Relaxed structures: amorphous SiO2/HfO2 with an oxide layer of 50% Li and 50% Ra

Each slab has the added oxide between SiO2 below and HfO2 above. Learned potentials melted, quenched and relaxed it. DFT then relaxed only its middle, for up to 12 steps.

A slab (Hf24Li4O102Ra4Si24), relaxed in r2SCAN:
158
Lattice="10.5 0 0 0 10.5 0 0 0 29" pbc="T T F"
O 7.792 6.409 5.339
O 5.131 6.697 5.447
O 9.318 0.576 5.453
O 4.4 3.028 5.529
O 6.5 4.325 5.492
O 0.735 9.336 5.477
O 9.634 3.344 5.623
O 1.735 3.892 5.714
O 2.828 7.731 5.736
O 7.236 1.981 5.778
O 10.344 5.91 5.83
Si 6.416 5.857 5.914
Si 8.843 1.992 6.113
Si 5.953 2.95 6.094
O 9.013 8.357 6.093
Si 0.259 4.372 6.234
Si 9.833 9.723 6.189
Si 9.035 6.769 6.295
Si 2.049 9.017 6.334
Si 3.193 3.701 6.442
O 2.794 10.474 6.442
Si 3.943 6.858 6.55
O 3.531 5.275 6.923
O 6.294 5.914 7.543
O 3.059 2.506 7.565
O 9.304 1.963 7.682
O 5.747 2.725 7.683
Si 2.815 0.906 7.794
O 4.352 7.884 7.786
O 1.593 8.544 7.817
O 9.842 10.011 7.789
O 0.318 4.396 7.861
O 8.743 6.346 7.867
Si 10.226 0.905 8.516
O 1.346 0.961 8.485
Si 7.461 5.685 8.645
O 3.918 0.04 8.68
O 7.516 4.09 8.962
Si 4.324 8.979 9.037
O 1.765 6.24 9.116
Si 6.139 3.228 9.162
Li 4.679 5.735 9.24
Si 0.556 5.127 9.335
Si 1.698 7.866 9.301
O 4.971 4.06 9.817
O 5.749 8.887 9.792
O 6.734 6.452 9.926
O 3.123 8.361 9.944
O 9.609 0.756 9.953
O 6.656 1.903 10.008
O 9.811 5.94 10.002
O 0.503 8.244 10.283
O 8.425 8.279 10.312
O 1.017 4.046 10.438
Si 6.872 7.969 10.591
Si 9.717 7.389 10.874
Li 4.138 3.566 11.413
Si 9.876 1.121 11.458
Si 6.37 1.519 11.549
O 0.851 1.769 11.625
O 8.709 2.243 11.842
Si 1.201 3.342 11.919
O 6.861 0.091 12.044
O 6.517 8.075 12.18
O 5.299 2.35 12.343
O 9.651 7.055 12.39
O 9.761 10.349 12.407
O 2.645 3.517 12.508
O 0.014 3.74 13.021
Si 6.637 9.374 13.201
Si 9.052 2.981 13.291
Li 9.207 5.649 13.403
Li 3.87 2.509 13.596
O 8.069 4.08 13.817
Si 9.388 10.443 13.994
O 5.337 9.514 14.106
O 7.997 9.556 14.085
O 9.095 1.632 14.259
O 10.469 10.091 15.043
O 4.163 1.618 15.229
Ra 1.482 1.884 15.828
Ra 6.69 2.752 15.869
Hf 4.617 10.373 15.887
Ra 3.854 6.506 16.275
O 3.033 9.403 16.41
O 2.494 4.277 16.593
O 6.418 10.294 16.78
O 5.797 4.871 16.887
Ra 9.524 9.545 17.44
O 1.243 0.486 18.088
O 4.298 0.325 18.261
O 1.091 8.198 18.325
O 0.656 2.996 18.397
O 7.763 2.955 18.402
O 4.468 8.22 18.382
O 7.534 8.22 18.411
O 4.419 3.004 18.483
Hf 2.538 4.112 18.512
O 8.047 5.483 18.527
Hf 2.599 9.553 18.521
Hf 6.031 9.509 18.635
Hf 6.091 4.411 18.767
O 1.019 5.483 18.93
O 3.852 5.58 18.929
Hf 9.69 4.443 19.059
O 9.475 0.687 19.665
Hf 0.846 1.53 19.84
O 6.282 0.566 19.877
Hf 4.332 1.648 19.922
Hf 7.881 1.801 20.046
Hf 7.884 6.994 19.976
Hf 0.701 7.184 20.018
O 6.122 5.879 20.13
Hf 4.458 7.076 20.066
O 2.602 0.39 20.192
O 2.554 2.961 20.358
O 9.591 5.844 20.445
O 2.616 8.084 20.42
O 9.566 8.324 20.412
O 6.066 3.065 20.497
O 9.558 3.103 20.527
O 6.041 8.395 20.503
O 0.831 1.881 22.134
O 4.328 1.882 22.134
O 7.829 1.883 22.135
O 0.831 7.133 22.126
O 4.332 7.133 22.126
O 7.833 7.133 22.127
O 0.831 4.408 22.324
O 4.328 4.408 22.321
O 7.83 4.409 22.323
O 0.831 9.66 22.323
O 4.336 9.661 22.323
O 7.834 9.662 22.32
Hf 2.579 3.291 22.616
Hf 6.079 3.293 22.613
Hf 9.579 3.293 22.615
Hf 2.583 8.545 22.606
Hf 6.084 8.545 22.607
Hf 9.581 8.544 22.609
Hf 0.832 0.628 23.717
Hf 4.334 0.628 23.716
Hf 7.833 0.629 23.717
Hf 0.832 5.88 23.711
Hf 4.33 5.881 23.709
Hf 7.831 5.881 23.711
O 2.579 1.921 24.092
O 6.076 1.925 24.09
O 9.583 1.923 24.09
O 2.582 4.731 24.141
O 6.079 4.735 24.135
O 9.58 4.733 24.138
O 2.58 7.173 24.079
O 6.081 7.176 24.081
O 9.584 7.174 24.083
O 2.584 9.979 24.136
O 6.086 9.982 24.139
O 9.579 9.98 24.141

A slab (Hf24Li4O102Ra4Si24), relaxed in r2SCAN:
158
Lattice="10.5 0 0 0 10.5 0 0 0 29" pbc="T T F"
O 3.676 7.601 5.319
O 5.307 5.463 5.534
O 3.082 10.198 5.452
O 2.122 2.226 5.615
O 2.661 4.949 5.609
O 0.123 4.007 5.81
O 5.762 9.239 5.825
Si 3.829 6.07 5.916
O 0.396 0.261 6.043
Si 4.127 9.036 5.998
O 7.866 4.524 6.068
O 7.292 7.121 6.059
O 8.358 9.813 6.122
Si 1.979 0.696 6.191
O 8.884 2.026 6.168
Si 1.704 3.715 6.172
Si 6.698 5.622 6.415
Si 9.169 3.607 6.493
Si 7.172 8.71 6.491
Si 9.377 0.523 6.621
O 3.804 6.419 7.499
O 4.008 9.13 7.614
O 2.336 0.606 7.786
O 1.901 3.538 7.775
O 6.119 5.39 7.967
O 9.402 3.874 8.078
O 7.287 8.563 8.125
O 9.405 0.626 8.248
O 8.967 6.445 8.362
Si 3.455 10.267 8.61
Si 4.685 5.792 8.69
Si 9.754 5.168 8.983
O 0.86 5.498 9.035
Si 8.414 7.812 9.036
O 4.608 0.813 9.133
Si 2.094 4.405 9.151
O 3.724 4.621 9.225
O 9.72 8.759 9.214
Si 9.862 10.336 9.568
O 4.88 6.989 9.725
O 3.179 9.15 9.851
O 0.894 0.045 10.052
O 9.244 4.974 10.514
O 7.8 7.67 10.518
Si 3.757 7.798 10.589
O 8.9 0.341 10.783
Si 4.566 1.075 10.788
O 1.942 4.022 10.762
O 2.639 6.634 10.967
O 5.145 2.52 11.191
O 2.998 0.967 11.35
O 5.543 10.417 11.364
Si 1.628 0.038 11.526
O 6.761 4.603 11.528
Si 2.683 5.158 11.777
Si 8.324 4.921 11.882
O 4.51 8.067 11.968
Si 8.117 7.924 12.086
Si 5.53 3.736 12.22
O 4.178 4.714 12.224
Si 9.343 0.111 12.344
Li 1.293 7.488 12.253
O 1.957 9.196 12.302
Li 0.341 4.053 12.409
O 9.388 8.915 12.414
O 0.399 0.706 12.47
Si 5.415 9.281 12.533
O 8.396 6.418 12.643
O 6.873 8.604 12.838
O 9.031 3.926 12.893
O 1.664 5.382 12.984
O 8.479 0.746 13.51
O 6 3.295 13.685
Li 2.973 10.021 13.731
Li 8.092 2.625 13.813
O 4.77 9.901 13.812
O 2.499 0.445 15.284
Ra 6.086 0.885 15.403
Ra 7.192 5.351 15.445
Ra 10.369 0.571 15.597
Ra 2.68 6.057 15.616
O 8.322 2.742 16.079
O 5.057 6.729 16.106
O 1.759 8.551 16.137
Si 2.822 9.816 16.362
O 4.389 9.491 16.577
Hf 5.201 7.92 17.644
O 7.122 6.893 17.776
O 6.331 1.721 17.921
O 10.384 1.838 17.913
O 10.126 7.098 17.946
O 6.814 9.441 17.921
O 2.312 10.157 17.891
Hf 8.476 2.992 18.032
O 6.63 4.252 17.976
O 10.233 4.32 17.984
O 3.1 4.535 18.009
O 10.015 9.631 17.983
O 3.209 2.026 18.066
O 3.139 7.392 18.069
Hf 1.284 8.317 18.319
Hf 1.447 3.078 18.514
Hf 4.902 3.05 18.548
Hf 8.466 8.27 18.496
O 8.371 1.51 19.442
O 5.102 6.815 19.438
Hf 6.55 0.347 19.458
Hf 10.165 0.486 19.528
Hf 6.784 5.65 19.502
Hf 10.159 5.675 19.529
Hf 3.231 5.891 19.532
Hf 3.171 0.492 19.583
O 1.388 6.823 19.751
O 4.795 9.644 19.822
O 1.41 1.634 19.91
O 8.436 4.294 19.906
O 8.453 6.854 19.935
O 4.891 1.665 19.972
O 1.385 4.343 20.037
O 4.911 4.395 20.029
O 1.331 9.539 20.014
O 8.373 9.588 20.037
O 3.139 0.237 21.658
O 6.639 0.24 21.652
O 10.13 0.239 21.654
O 3.141 5.489 21.662
O 6.643 5.492 21.664
O 10.132 5.49 21.666
O 3.143 2.96 21.851
O 6.64 2.963 21.856
O 10.138 2.963 21.854
O 3.142 8.21 21.854
O 6.644 8.21 21.857
O 10.141 8.21 21.854
Hf 1.391 4.077 22.143
Hf 4.892 4.076 22.145
Hf 8.389 4.08 22.148
Hf 1.39 9.325 22.139
Hf 4.894 9.324 22.137
Hf 8.391 9.326 22.138
Hf 3.141 1.487 23.241
Hf 6.639 1.486 23.241
Hf 10.137 1.489 23.24
Hf 3.142 6.74 23.245
Hf 10.14 6.74 23.25
Hf 6.643 6.739 23.25
O 1.383 0.192 23.61
O 4.893 0.19 23.611
O 8.386 0.193 23.612
O 1.392 5.443 23.617
O 4.891 5.442 23.619
O 8.388 5.443 23.628
O 1.392 2.633 23.663
O 4.888 2.632 23.67
O 8.389 2.635 23.67
O 1.392 7.886 23.668
O 4.892 7.884 23.668
O 8.394 7.888 23.672

A slab (Hf24Li4O102Ra4Si24), relaxed in r2SCAN:
158
Lattice="10.5 0 0 0 10.5 0 0 0 29" pbc="T T F"
O 2.317 4.683 5.36
O 10.159 4.002 5.522
O 4.77 3.497 5.553
O 4.715 6.122 5.63
O 7.372 3.883 5.912
Si 3.841 4.795 5.952
O 1.594 2.268 6.133
Si 1.159 3.825 6.148
O 6.919 7.622 6.164
O 6.469 1.469 6.385
Si 6.066 3.047 6.436
O 2.811 0.039 6.506
Si 8.874 3.632 6.474
O 8.157 9.908 6.506
Si 5.41 7.195 6.64
O 4.389 8.449 6.708
O 8.982 2.022 6.767
O 9.612 7.793 6.92
Si 8.081 8.376 7.048
Si 7.846 0.887 7.063
Si 2.26 1.358 7.282
Si 3.17 9.232 7.399
O 3.602 4.779 7.551
O 1.856 8.238 7.566
O 1.033 4.197 7.735
O 8.996 4.578 7.796
O 5.712 3.369 8.008
Si 0.318 7.854 8.041
O 3.384 2.216 8.095
O 5.585 6.609 8.155
O 1.217 0.791 8.385
Si 4.162 3.597 8.493
O 7.768 0.681 8.648
Si 10.361 4.846 8.649
O 7.567 8.204 8.607
O 0.245 6.421 8.815
O 3.718 9.927 8.775
O 10.392 9.069 9.018
Si 6.5 7.268 9.31
Si 0.744 10.294 9.624
Si 6.896 0.86 10.037
O 0.005 4.013 10.035
O 4.097 4.011 10.037
O 5.938 10.061 10.091
O 5.916 2.132 10.231
Si 4.33 9.938 10.291
O 10.253 0.574 10.606
O 1.821 9.558 10.565
O 6.59 7.003 10.787
O 2.014 6.848 10.865
O 4.099 8.477 10.914
Li 2.69 5.187 11.004
Si 5.232 3.352 11.089
O 3.808 0.566 11.312
O 7.845 0.929 11.348
O 1.84 2.253 11.274
Si 2.513 8.235 11.295
Si 0.59 3.29 11.379
O 6.256 4.393 11.608
Si 9.372 0.993 11.866
O 9.814 2.569 12.09
Si 3.09 1.698 12.241
O 4.26 2.849 12.292
O 1.188 4.477 12.282
Li 6.269 6.117 12.271
O 2.454 8.531 12.903
O 9.501 0.281 13.283
O 10.416 7.829 13.356
Ra 7.591 3.644 13.683
O 2.717 1.382 13.764
O 7.202 6.209 13.823
Si 0.991 4.851 13.868
Si 1.42 7.786 13.892
O 1.894 6.209 14.124
O 9.932 5.127 14.172
Hf 8.777 7.148 14.325
O 7.868 9.045 14.511
Si 8.791 10.36 14.74
O 1.609 3.721 14.83
O 7.974 1.185 15.23
Li 1.739 10.471 15.169
O 1.678 8.476 15.337
O 5.182 1.849 15.484
Hf 3.301 2.543 15.588
O 4.199 4.402 15.737
Li 3.021 5.858 15.717
Ra 5.182 9.028 15.806
O 9.948 9.991 15.798
O 9.459 6.988 16.136
O 6.964 4.023 16.223
O 2.938 0.663 16.508
Hf 6.744 2.03 16.639
Hf 0.246 8.359 16.837
Ra 10.35 4.213 16.946
O 4.045 6.862 16.98
Hf 5.421 5.093 17.148
O 6.708 6.692 17.422
O 2.629 3.075 17.505
O 6.468 0.17 17.602
O 1.38 6.788 17.75
O 1.007 9.825 17.933
O 8.489 2.557 17.95
O 5.72 3.267 18.289
Hf 2.651 0.25 18.447
O 9.493 8.031 18.662
O 4.056 9.16 18.69
Hf 3.204 7.007 18.803
O 4.145 5.181 18.909
O 9.259 5.415 19.048
Hf 7.736 6.911 19.029
Ra 9.477 0.297 19.157
O 4.297 1.34 19.232
Hf 3.421 3.235 19.275
Hf 7.462 3.374 19.38
Hf 5.674 10.34 19.355
Hf 0.307 6.648 19.545
O 1.785 1.659 19.719
O 1.682 5.177 19.823
O 6.84 8.634 19.798
O 6.964 1.483 19.927
O 6.848 5.234 19.859
O 1.713 8.176 19.876
O 3.112 3.32 21.468
O 8.363 3.317 21.472
O 3.108 6.827 21.466
O 8.36 6.816 21.471
O 3.115 10.319 21.464
O 8.366 10.312 21.472
O 0.587 3.32 21.66
O 5.84 3.319 21.666
O 0.584 6.821 21.66
O 5.835 6.819 21.663
O 0.589 10.319 21.659
O 5.84 10.318 21.665
Hf 1.705 1.57 21.949
Hf 1.704 8.57 21.948
Hf 6.955 1.568 21.958
Hf 1.701 5.072 21.951
Hf 6.952 5.07 21.956
Hf 6.953 8.568 21.956
Hf 4.368 10.317 23.05
Hf 4.368 3.318 23.052
Hf 9.62 3.317 23.053
Hf 4.365 6.82 23.051
Hf 9.618 6.818 23.052
Hf 9.623 10.316 23.052
O 3.076 1.571 23.421
O 8.329 1.57 23.427
O 3.072 5.074 23.422
O 8.326 5.07 23.426
O 3.075 8.575 23.422
O 8.326 8.568 23.428
O 0.269 1.567 23.473
O 5.516 1.568 23.478
O 0.266 5.069 23.475
O 5.513 5.069 23.479
O 0.268 8.569 23.475
O 5.516 8.566 23.478

A slab (Hf24Li4O102Ra4Si24), relaxed in r2SCAN:
158
Lattice="10.5 0 0 0 10.5 0 0 0 29" pbc="T T F"
O 1.498 8.148 5.256
O 4.139 8.991 5.386
O 9.318 9.075 5.358
O 6.758 9.815 5.626
O 3.448 6.298 5.676
Si 2.994 7.885 5.859
Si 0.307 8.926 6.047
O 0.81 10.486 6.151
Si 5.265 9.789 6.312
Si 8.231 9.89 6.284
O 5.073 0.924 6.486
O 8.931 0.849 6.676
O 4.364 3.748 6.717
O 0.397 2.699 6.928
Si 3.603 5.219 6.937
Si 0.012 1.104 7.039
Si 4.455 2.186 7.323
O 2.082 4.79 7.367
O 2.952 1.601 7.522
O 2.825 8.132 7.467
O 10.45 8.149 7.466
O 5.263 8.869 7.689
O 8.076 9.159 7.717
Si 1.056 3.74 8.037
O 4.382 6.175 8.045
O 8.307 6.559 8.137
Si 4.171 7.804 8.325
Si 9.045 8.014 8.295
O 0.596 0.721 8.537
O 5.297 2.321 8.722
O 6.665 4.502 8.838
O 10.365 4.466 8.844
Si 2.056 1.378 8.855
O 1.816 2.937 9.238
Si 7.555 5.741 9.289
Si 5.867 3.424 9.751
O 9.267 8.232 9.844
O 4.149 8.058 9.909
O 2.747 0.601 10.088
O 6.683 6.765 10.187
Si 10.119 4.829 10.423
O 8.536 5.117 10.407
O 4.646 3.94 10.718
O 6.968 2.952 10.849
O 0.173 6.283 10.977
Si 9.826 7.675 11.244
O 10.401 3.552 11.337
Si 4.284 8.171 11.523
Si 3.071 0.513 11.684
Si 6.982 6.826 11.784
O 0.188 8.909 11.774
O 4.09 9.755 11.905
O 3.655 1.944 12.198
O 3.222 7.152 12.16
O 8.467 7.405 12.155
O 5.761 7.821 12.239
O 9.896 1.039 12.252
Si 4.295 3.445 12.255
Si 7.078 3.681 12.315
O 6.89 5.333 12.463
O 1.816 0.222 12.642
Si 9.974 2.646 12.651
Si 0.26 10.232 12.729
O 8.408 3.134 13.009
O 3.437 4.571 13.01
O 5.71 3.209 13.087
Si 3.079 6.177 13.508
O 0.419 2.946 13.851
O 1.608 6.069 14.08
O 10.364 9.631 14.133
Li 1.584 4.188 14.48
Li 5.074 8.324 14.51
O 4.153 6.724 14.567
Li 10.251 2.796 15.66
Ra 10.069 6.427 15.725
Ra 6.216 5.304 15.78
Si 10.258 9.927 15.79
O 10.041 0.994 15.924
Ra 2.914 1.371 15.958
Li 3.123 7.907 15.998
Ra 7.218 1.195 16.069
O 4.781 9.149 16.066
O 8.934 9.041 16.206
O 1.406 3.681 16.283
O 1.186 9.261 16.305
O 8.529 3.724 16.36
O 4.935 3.284 16.48
O 7.427 6.972 17.712
O 3.067 7.739 17.917
Hf 4.789 9.094 18.023
O 5.216 1.225 18.061
O 10.263 5.136 18.091
O 10.351 7.639 18.112
O 3.083 10.25 18.145
Hf 1.507 3.968 18.197
O 3.333 5.003 18.151
O 6.784 9.761 18.183
Hf 8.7 3.762 18.313
Hf 8.49 8.658 18.314
O 10.133 10.117 18.296
O 6.676 4.432 18.362
Hf 4.811 3.462 18.468
Hf 1.428 8.984 18.461
O 2.838 2.482 18.584
O 8.1 1.889 18.851
O 0.015 2.677 18.875
O 5.168 7.434 19.28
Hf 6.798 6.169 19.571
Hf 3.338 6.403 19.606
Hf 6.549 0.818 19.658
Hf 9.994 0.942 19.7
Hf 3.445 0.985 19.745
Hf 10.305 6.387 19.743
O 8.486 7.46 19.972
O 1.556 7.598 19.98
O 1.442 0.016 20.088
O 8.561 4.906 20.109
O 1.495 5.024 20.102
O 4.906 10.046 20.139
O 5.061 2.259 20.2
O 4.941 5.043 20.154
O 8.388 10.219 20.195
O 3.206 0.879 21.805
O 6.726 0.881 21.81
O 10.221 0.886 21.811
O 3.223 6.131 21.808
O 6.704 6.134 21.81
O 10.223 6.135 21.805
O 3.215 3.602 21.992
O 6.711 3.608 21.998
O 10.216 3.612 22.008
O 3.219 8.854 22
O 6.723 8.858 22.008
O 10.221 8.858 21.997
Hf 1.469 4.725 22.289
Hf 4.961 4.728 22.293
Hf 8.464 4.723 22.291
Hf 1.47 9.976 22.291
Hf 4.969 9.969 22.289
Hf 8.473 9.977 22.297
Hf 3.213 2.139 23.386
Hf 6.714 2.142 23.388
Hf 10.217 2.139 23.394
Hf 3.218 7.388 23.392
Hf 6.718 7.387 23.394
Hf 10.221 7.392 23.388
O 1.465 0.847 23.766
O 4.964 0.847 23.753
O 8.471 0.849 23.768
O 1.471 3.29 23.817
O 4.961 3.288 23.817
O 8.459 3.289 23.816
O 1.471 6.098 23.76
O 4.963 6.096 23.771
O 8.466 6.098 23.757
O 1.468 8.54 23.818
O 4.968 8.538 23.82
O 8.473 8.538 23.82

A slab (Hf24Li4O102Ra4Si24), relaxed in r2SCAN:
158
Lattice="10.5 0 0 0 10.5 0 0 0 29" pbc="T T F"
O 9.98 6.447 5.32
O 8.835 9.25 5.341
O 8.344 1.584 5.747
O 1.002 4.284 5.666
Si 9.176 7.733 5.959
O 4.013 0.08 6.122
O 3.7 4.014 6.084
O 8.813 4.104 6.062
O 5.351 8.254 6.114
O 2.123 1.965 6.187
Si 10.143 5.045 6.161
O 7.734 7.048 6.151
Si 8.335 0.041 6.27
O 6.27 3.27 6.332
Si 2.203 3.553 6.492
O 1.362 9.98 6.546
Si 7.845 2.907 6.583
O 6.756 10.362 6.609
O 5.545 5.747 6.702
Si 5.262 9.753 6.738
Si 2.582 0.539 6.774
Si 6.294 7.138 6.832
Si 5.084 4.227 6.9
O 10.095 8.07 7.255
O 9.394 0.018 7.525
Si 0.196 9.522 7.611
O 10.331 5.324 7.763
O 1.98 3.914 8.08
O 7.871 2.614 8.198
O 4.989 9.603 8.325
O 2.798 0.661 8.373
O 6.611 7.559 8.379
O 4.756 4.007 8.47
Si 0.583 4.335 8.81
O 10.26 2.956 8.982
O 0.914 9.46 9.059
Si 6.034 8.822 9.32
Si 8.79 2.686 9.557
Li 7.889 5.767 9.733
Si 4.753 4.713 9.899
O 3.488 5.713 9.95
O 7.205 9.796 9.872
Si 2.639 0.903 10.032
O 0.796 5.356 9.995
O 6.066 5.64 10.147
O 8.921 1.271 10.342
O 1.894 2.313 10.417
O 8.495 4.042 10.481
O 4.138 0.991 10.643
O 5.328 8.147 10.618
Si 1.089 8.846 10.557
O 6.558 1.683 10.79
Si 2.11 5.861 10.777
Si 7.63 0.476 10.94
O 1.929 7.48 10.913
O 4.688 3.584 11.042
O 2.007 10.146 10.996
O 10.097 8.478 11.132
O 7.639 7.239 11.311
Si 5.114 2.046 11.447
Si 6.014 6.824 11.356
Si 1.562 3.072 11.876
O 2.225 4.667 11.896
O 10.476 3.42 11.997
Si 9.107 7.481 12.021
Si 9.156 4.368 12.05
O 9.688 5.968 12.067
O 7.867 10.412 12.437
O 5.241 6.249 12.58
Li 4.013 4.729 12.656
O 5.161 1.881 12.996
O 2.071 2.122 13.007
O 8.124 4.091 13.183
Ra 4.179 9.796 13.279
O 9.009 8.267 13.447
Si 7.92 9.551 13.895
O 2.641 7.792 14.136
O 6.52 8.854 14.143
O 3.509 4.488 14.347
Ra 6.1 3.627 14.759
Hf 3.172 6.219 15.137
O 8.602 10.297 15.167
Ra 1.727 2.862 15.389
Ra 0.499 8.61 15.361
O 4.247 0.367 15.648
Li 6.228 7.717 15.604
O 1.273 5.795 15.724
O 5.06 6.237 15.837
O 6.583 1.948 17.215
Hf 4.838 0.651 17.41
O 10.043 1.582 17.361
O 9.983 4.493 17.442
O 3.151 4.637 17.414
O 2.99 7.151 17.36
O 6.567 9.903 17.414
Hf 8.217 0.659 17.457
O 6.68 4.629 17.451
O 10.02 7.086 17.496
O 6.8 7.159 17.503
O 3.035 1.773 17.559
Hf 1.268 5.689 17.723
Hf 4.919 5.787 17.777
Hf 8.371 5.687 17.986
Li 1.384 0.734 18.073
O 1.289 9.369 18.382
O 4.5 9.547 18.679
O 8.624 9.559 18.681
Hf 10.109 2.975 18.922
Hf 6.58 8.518 18.869
Hf 3.098 3.123 18.981
Hf 6.558 3.143 18.975
Hf 2.982 8.335 18.951
Hf 10.149 8.345 19.046
O 1.312 4.203 19.097
O 4.871 4.289 19.212
O 8.235 1.686 19.288
O 4.926 1.776 19.409
O 8.341 4.248 19.361
O 4.868 7.106 19.378
O 1.268 1.786 19.527
O 1.321 6.975 19.46
O 8.353 7.075 19.502
O 3.073 2.927 21.088
O 6.578 2.932 21.09
O 10.075 2.929 21.084
O 3.088 8.181 21.095
O 6.584 8.183 21.1
O 10.079 8.178 21.097
O 3.079 0.405 21.285
O 6.58 0.408 21.291
O 10.08 0.404 21.279
O 3.079 5.658 21.282
O 6.579 5.659 21.29
O 10.079 5.657 21.283
Hf 1.328 1.523 21.569
Hf 4.828 1.523 21.576
Hf 8.331 1.523 21.572
Hf 1.33 6.774 21.577
Hf 4.831 6.775 21.582
Hf 8.331 6.777 21.582
Hf 3.076 4.188 22.669
Hf 6.578 4.188 22.674
Hf 10.077 4.187 22.667
Hf 3.081 9.439 22.677
Hf 6.581 9.441 22.681
Hf 10.081 9.441 22.675
O 1.326 2.898 23.038
O 4.827 2.898 23.043
O 8.328 2.899 23.041
O 1.333 8.149 23.046
O 1.327 0.091 23.1
O 4.827 0.091 23.105
O 8.334 0.092 23.102
O 1.328 5.337 23.098
O 4.825 5.337 23.105
O 8.33 5.338 23.102
O 8.331 8.15 23.054
O 4.831 8.151 23.051

A slab (Hf24Li4O102Ra4Si24), relaxed in r2SCAN:
158
Lattice="10.5 0 0 0 10.5 0 0 0 29" pbc="T T F"
O 6.786 10.088 5.413
O 1.712 0.873 5.541
O 9.535 0.22 5.618
O 4.285 0.281 5.606
O 4.627 8.132 5.672
O 4.343 5.45 5.92
O 7.779 2.079 5.972
O 3.583 2.873 5.965
O 2.183 6.984 5.987
Si 5.308 9.598 6.023
Si 8.001 0.454 6.151
Si 3.167 1.306 6.173
O 9.868 6.897 6.297
Si 0.483 0.132 6.353
Si 3.774 6.914 6.384
O 8.024 4.979 6.564
O 0.832 9.074 6.626
Si 4.42 4.039 6.747
Si 0.841 7.464 6.775
Si 7.532 3.424 6.896
O 5.934 3.531 6.954
Si 8.569 6.41 7.186
O 7.524 7.674 7.428
O 5.565 9.463 7.62
O 7.997 10.326 7.68
O 0.487 0.898 7.799
O 3.092 1.121 7.779
O 3.866 6.94 8.028
O 8.294 2.97 8.247
Si 7.041 9.083 8.182
O 3.903 4.361 8.262
O 1.005 6.893 8.299
Si 1.804 0.98 8.744
O 9.058 6.115 8.697
Si 3.947 5.738 9.135
O 2.238 9.962 9.352
O 1.769 2.322 9.61
O 10.042 9.066 9.621
Si 0.492 7.696 9.738
O 6.969 8.884 9.741
Si 8.243 2.751 9.861
O 5.311 5.217 10.047
O 8.849 1.214 10.09
O 2.595 4.938 10.246
O 3.735 7.283 10.216
Si 9.015 5.761 10.261
Si 3.051 8.78 10.262
O 6.697 2.798 10.419
O 8.896 4.164 10.466
Si 2.542 3.335 10.635
O 10.452 6.432 10.668
Si 9.604 10.351 10.654
O 4.109 2.947 10.873
Si 5.483 3.841 10.902
O 1.605 8.159 10.873
O 7.955 6.754 11.022
Si 7.463 8.293 11.145
O 4.076 9.724 11.076
O 0.402 0.426 11.483
Li 1.837 6.232 11.454
O 8.584 9.449 11.62
O 1.643 2.962 11.978
O 6.236 8.416 12.177
Si 0.469 1.853 12.447
Si 4.98 9.568 12.431
Li 6.598 1.934 12.479
O 9.472 2.361 12.517
O 5.839 4.074 12.461
O 5.835 0.342 12.842
Li 7.584 10.096 13.157
O 4.037 8.925 13.532
Si 6.67 4.127 13.944
O 7.746 5.328 13.85
Ra 1.422 9.115 13.947
O 0.796 1.439 13.984
O 0.641 6.58 14.014
O 7.33 2.663 14.112
O 8.586 0.094 14.574
Ra 5.707 7.117 14.61
Hf 9.277 2.197 14.703
O 8.46 7.956 14.667
Hf 9.486 5.966 14.817
O 10.029 4.025 14.967
O 5.549 4.449 15.035
Ra 2.391 4.087 15.172
Si 8.706 9.298 15.565
Ra 5.615 0.77 16.043
O 10.217 9.32 16.242
O 9.561 1.736 16.589
O 9.65 6.324 16.749
O 4.85 8.815 16.666
O 4.195 2.892 16.837
O 7.659 9.369 16.815
O 7.06 2.718 17.061
O 4.44 5.936 17.136
O 1.745 5.996 17.132
O 1.659 2.328 17.166
O 7 5.969 17.182
O 1.912 9.413 17.157
Hf 0.621 0.642 17.442
Hf 5.694 4.201 17.403
Hf 0.633 7.647 17.486
Li 0.621 4.052 17.819
Hf 5.619 7.477 17.805
O 4.235 0.656 18.448
O 9.457 4.125 18.487
Hf 8.307 2.442 18.572
Hf 3.175 2.454 18.607
Hf 8.477 5.87 18.577
Hf 3.048 5.813 18.723
O 9.572 7.81 18.741
Hf 3.229 9.506 18.73
O 9.655 0.543 18.784
Hf 8.311 9.54 18.792
O 4.362 4.164 18.975
O 7.12 0.667 19.127
O 7.037 4.202 19.137
O 4.222 7.693 19.135
O 1.791 0.625 19.157
O 1.852 4.172 19.174
O 1.733 7.653 19.156
O 7.065 7.791 19.173
O 2.953 2.442 20.809
O 8.204 2.438 20.806
O 2.954 5.941 20.808
O 8.203 5.937 20.806
O 2.953 9.439 20.808
O 8.202 9.437 20.807
O 0.425 2.438 21.005
O 5.675 2.437 21.003
O 0.425 5.94 21.003
O 5.674 5.937 21.002
O 0.425 9.44 21.004
O 5.674 9.438 21.002
Hf 1.537 0.689 21.293
Hf 6.787 0.688 21.288
Hf 1.538 4.191 21.292
Hf 6.788 4.188 21.289
Hf 1.539 7.69 21.291
Hf 6.787 7.688 21.289
Hf 4.202 2.438 22.394
Hf 9.45 2.437 22.392
Hf 4.201 5.937 22.392
Hf 9.45 5.937 22.392
Hf 4.202 9.437 22.393
Hf 9.451 9.437 22.393
O 0.096 0.687 22.816
O 2.904 0.691 22.767
O 5.346 0.687 22.815
O 8.153 0.691 22.764
O 0.094 4.188 22.814
O 2.904 4.194 22.768
O 5.346 4.187 22.814
O 8.154 4.189 22.765
O 0.096 7.688 22.816
O 2.904 7.691 22.767
O 5.347 7.687 22.812
O 8.153 7.689 22.764
